Relaxed surfaces of In4Se5S (C2/m)

Miller indices refer to the conventional cell with roughly a = 17.0 Å, b = 3.9 Å, c = 8.0 Å, beta = 106.5°. A slab's termination, or an adsorbate's site, needn't be the most stable one. Unless it was free, the lattice is the bulk crystal's, which may come from another functional.

A (201) slab (24 In, 6 S and 30 Se atoms), relaxed in r2SCAN with the first 22 atoms held:
60
Lattice="7.8609 0 0 1.9652 13.1963 0 0 0 29.1917" pbc="T T F"
S 3.93 9.437 12.121
S 7.861 9.437 12.121
Se 1.965 6.405 13.065
Se 5.896 6.405 13.065
In 1.965 11.023 13.449
In 5.896 11.023 13.449
Se 3.93 2.647 13.736
Se 7.861 2.647 13.736
In 3.93 7.826 14.379
In 7.861 7.826 14.379
Se 3.93 12.582 14.596
Se 7.861 12.582 14.596
In 1.965 4.142 14.813
In 5.896 4.142 14.813
Se 1.965 9.321 15.455
Se 5.896 9.321 15.455
In 3.93 0.945 15.743
In 7.861 0.945 15.743
Se 3.93 5.563 16.126
Se 7.861 5.563 16.126
S 1.965 2.531 17.071
S 5.896 2.531 17.071
S 7.859 3.644 7.413
Se 5.865 0.039 7.899
Se 2.005 0.06 7.902
Se 3.929 6.103 8.555
Se 2.013 9.517 8.745
Se 5.853 9.549 8.77
In 1.804 4.649 8.922
In 6.055 4.652 8.919
In 7.863 1.53 8.982
In 3.931 1.24 9.423
Se 7.862 6.565 9.508
In 7.902 11.212 9.624
In 3.893 11.251 9.661
Se 1.967 2.705 10.58
Se 5.892 2.701 10.571
In 1.895 8.08 10.919
In 5.96 8.089 10.924
Se 1.95 12.411 11.207
Se 5.913 12.368 11.18
Se 1.98 12.753 17.984
Se 5.879 12.796 18.012
In 3.866 3.879 18.268
In 7.931 3.888 18.273
Se 3.934 9.267 18.621
Se 7.86 9.263 18.612
In 5.933 0.717 19.53
In 1.924 0.756 19.568
Se 1.964 5.403 19.684
In 5.895 10.728 19.769
In 1.963 10.438 20.21
In 3.771 7.316 20.273
In 8.022 7.319 20.27
Se 3.973 2.419 20.422
Se 7.813 2.451 20.447
Se 5.897 5.865 20.637
Se 3.961 11.929 21.292
Se 7.821 11.908 21.29
S 1.967 8.324 21.779

A (201) slab (12 In, 3 S and 15 Se atoms), relaxed in r2SCAN with the first 10 atoms held:
30
Lattice="3.9305 0 0 1.9652 13.1963 0 0 0 28.247" pbc="T T F"
Se 1.965 12.696 12.121
In 3.93 4.118 12.504
Se 3.93 8.938 12.792
In 1.965 0.921 13.434
Se 1.965 5.677 13.651
In 1.965 10.433 13.868
Se 3.93 2.415 14.511
In 3.93 7.236 14.798
Se 3.93 11.854 15.182
S 1.965 8.822 16.126
Se 1.965 6.781 6.802
Se 3.93 3.01 7.438
In 1.965 4.648 8.394
In 3.93 7.746 8.396
Se 3.93 12.863 8.498
In 3.93 1.634 9.66
Se 1.965 9.053 9.733
In 1.965 11.575 9.718
Se 3.93 5.614 10.072
S 1.965 2.575 11.154
Se 3.93 5.649 16.864
In 3.93 10.179 17.499
Se 1.965 2.198 17.621
In 1.965 6.784 18.438
Se 1.965 11.609 18.801
In 3.93 3.295 19.256
Se 3.93 8.374 19.437
In 1.965 0.356 19.483
Se 1.965 4.852 20.276
S 3.93 1.278 20.86

A (110) slab (12 In, 3 S and 15 Se atoms), relaxed in r2SCAN with the first 12 atoms held:
30
Lattice="8.0053 0 0 -2.365 8.394 0 0 0 25.7744" pbc="T T F"
In -0.431 6.953 10.962
In 3.706 7.075 10.991
Se 2.204 1.164 11.589
Se 5.974 1.237 11.607
In 1.507 3.86 12.239
S 1.638 6.554 12.887
Se 5.64 6.554 12.887
In 4.134 0.853 13.536
Se -0.333 3.476 14.167
Se 3.436 3.549 14.185
In -0.431 6.033 14.783
In 3.706 6.154 14.812
Se 5.478 2.213 7.625
Se 1.853 2.51 7.575
In -0.308 1.454 8.519
In 1.617 4.709 8.893
Se 5.629 7.342 9.078
S 1.606 7.213 9.274
In 4.089 1.694 9.713
Se -0.433 4.276 10.441
Se 3.615 4.37 10.564
Se 2.026 0.343 15.211
Se 6.073 0.437 15.333
In 1.551 3.019 16.062
S 1.67 5.894 16.501
Se 5.651 5.765 16.696
In 4.023 0.004 16.881
In 5.948 3.259 17.255
Se 0.162 2.5 18.149
Se 3.788 2.203 18.199

A (100) slab (8 In, 2 S and 10 Se atoms), relaxed in r2SCAN with the first 6 atoms held:
20
Lattice="3.9305 0 0 0 8.0053 0 0 0 28.0419" pbc="T T F"
Se 1.965 1.244 12.633
Se 1.965 5.48 12.558
In 0 7.409 12.711
In 1.965 4.782 15.331
Se 0 2.942 15.409
Se 0 6.711 15.484
Se 1.965 5.449 7.188
Se 1.965 1.202 7.322
In 0 7.321 7.409
In 1.965 5.148 9.834
In 1.965 1.335 9.972
S 0 7.229 9.98
Se 0 3.303 10.252
Se 1.965 0.883 17.79
In 0 2.851 18.07
S 1.965 4.962 18.062
In 0 7.042 18.208
In 1.965 4.87 20.633
Se 0 2.983 20.72
Se 0 6.742 20.854

A (401) slab (32 In, 8 S and 40 Se atoms), relaxed in r2SCAN with the first 26 atoms held:
80
Lattice="7.8609 0 0 1.9652 20.1063 0 0 0 27.3595" pbc="T T F"
Se 3.93 8.206 12.018
Se 7.861 8.206 12.018
Se 1.965 1.843 12.055
Se 5.896 1.843 12.055
Se 1.965 15.585 12.093
Se 5.896 15.585 12.093
In 3.93 3.636 12.783
In 7.861 3.636 12.783
In 3.93 17.286 13.016
In 7.861 17.286 13.016
S 1.965 5.501 13.68
S 5.896 5.501 13.68
Se 3.93 12.108 13.668
Se 7.861 12.108 13.668
Se 1.965 18.999 13.691
Se 5.896 18.999 13.691
In 1.965 13.822 14.344
In 5.896 13.822 14.344
In 3.93 7.365 14.576
In 7.861 7.365 14.576
Se 3.93 2.795 15.342
Se 7.861 2.795 15.342
Se 1.965 9.159 15.304
Se 5.896 9.159 15.304
Se 3.93 15.523 15.267
Se 7.861 15.523 15.267
Se 1.989 17.664 7.137
Se 5.872 17.656 7.144
S 7.86 11.458 7.259
Se 3.928 14.167 7.772
In 3.931 19.306 8.112
In 7.862 19.311 8.082
In 1.81 12.777 8.455
In 6.048 12.778 8.452
Se 7.862 14.838 8.479
Se 1.986 8.088 8.697
Se 5.874 8.087 8.697
Se 3.929 0.912 8.804
Se 7.864 0.914 8.811
In 7.86 9.764 9.385
In 1.885 16.527 9.542
In 5.981 16.531 9.55
In 3.93 9.614 9.763
Se 7.861 4.745 10.413
Se 3.93 4.785 10.429
S 3.928 17.999 10.359
S 7.865 18.187 10.435
Se 1.984 11.379 10.56
Se 5.876 11.379 10.557
In 1.938 6.562 10.993
In 5.923 6.562 10.994
In 3.943 0.197 11.375
In 7.848 0.194 11.376
In 3.917 10.804 15.985
In 7.874 10.807 15.984
In 1.938 4.439 16.366
In 5.923 4.44 16.366
Se 3.95 19.729 16.802
Se 7.842 19.729 16.8
Se 3.93 6.216 16.931
Se 7.861 6.256 16.946
S 1.961 12.921 16.924
S 5.898 13.109 17.001
In 3.931 1.387 17.596
In 3.845 14.577 17.81
In 7.941 14.58 17.817
In 7.862 1.237 17.975
Se 7.858 10.087 18.548
Se 3.932 10.089 18.555
Se 1.987 2.915 18.663
Se 5.875 2.914 18.663
Se 1.964 16.269 18.881
In 3.778 18.33 18.907
In 8.016 18.33 18.905
In 5.895 11.802 19.248
In 1.965 11.797 19.277
Se 5.898 16.941 19.588
S 1.966 19.65 20.1
Se 7.837 13.444 20.223
Se 3.954 13.452 20.216
